Relaxed point defects in HfTiN2 (R-3m)

Each is one defect in a periodic cell, named by the atoms that it adds and removes. Nearby atoms may have rearranged, and its site needn't be the most stable one. Unless it was free, the lattice is the bulk crystal's, which may come from another functional.

One interstitial F atom (FHf16N32Ti16), relaxed in r2SCAN with the lattice free:
65
Lattice="-6.2781 -3.6246 -5.0642 0 -7.2493 5.0642 -12.5561 -7.2493 5.0642" pbc="T T T"
N -9.402 -5.431 -3.759
N -6.312 -5.431 -3.759
Ti -7.857 -4.539 -2.791
Ti -12.564 -7.257 -2.523
N -7.857 -6.648 -1.392
N -6.031 -3.485 -1.392
N -10.977 -6.341 -1.303
N -4.737 -6.341 -1.303
F -7.857 -4.539 -0.834
Hf -14.135 -8.164 0.016
Hf -11.002 -8.161 -0.023
Hf -7.857 -8.218 0.001
Hf -4.671 -2.7 0.001
Hf -9.482 -5.477 0.054
Hf -6.232 -5.477 0.054
N -15.7 -12.695 1.284
N -12.57 -12.695 1.284
N -17.251 -9.963 1.274
N -14.135 -9.97 1.292
N -11.019 -9.963 1.274
N -7.857 -10.005 1.305
N -12.571 -7.261 1.292
N -9.429 -7.254 1.284
N -6.285 -7.254 1.284
N -3.143 -7.261 1.292
N -4.72 -4.543 1.284
N -7.857 -4.539 1.452
Ti -15.707 -14.506 2.541
Ti -17.228 -11.777 2.538
Ti -14.135 -11.754 2.526
Ti -11.042 -11.777 2.538
Ti -15.704 -9.07 2.52
Ti -12.566 -9.07 2.52
Ti -9.46 -9.036 2.538
Ti -6.254 -9.036 2.538
Ti -11.026 -6.369 2.526
Ti -7.857 -6.354 2.541
Ti -4.688 -6.369 2.526
Ti -3.161 -3.679 2.538
N -15.69 -10.885 3.746
N -12.58 -10.885 3.746
N -9.683 -10.734 3.672
N -14.135 -8.164 3.734
N -11.001 -8.15 3.746
N -4.713 -8.15 3.746
N -3.158 -5.457 3.746
N -14.135 -13.601 3.762
N -7.857 -8.186 3.761
N -9.426 -5.445 3.762
N -6.288 -5.445 3.762
Hf -17.269 -15.41 5.041
Hf -15.705 -12.701 5.041
Hf -12.566 -12.701 5.041
Hf -14.135 -9.993 5.031
Hf -9.421 -7.254 5.041
Hf -6.293 -7.254 5.041
Hf -12.551 -7.249 5.031
Hf -3.163 -7.249 5.031
Hf -11.043 -9.949 5.065
Hf -7.857 -9.912 5.118
N -14.135 -11.815 6.338
N -10.994 -11.792 6.348
Ti -14.135 -13.602 7.585
Ti -12.553 -10.928 7.602
N -12.556 -12.706 8.811
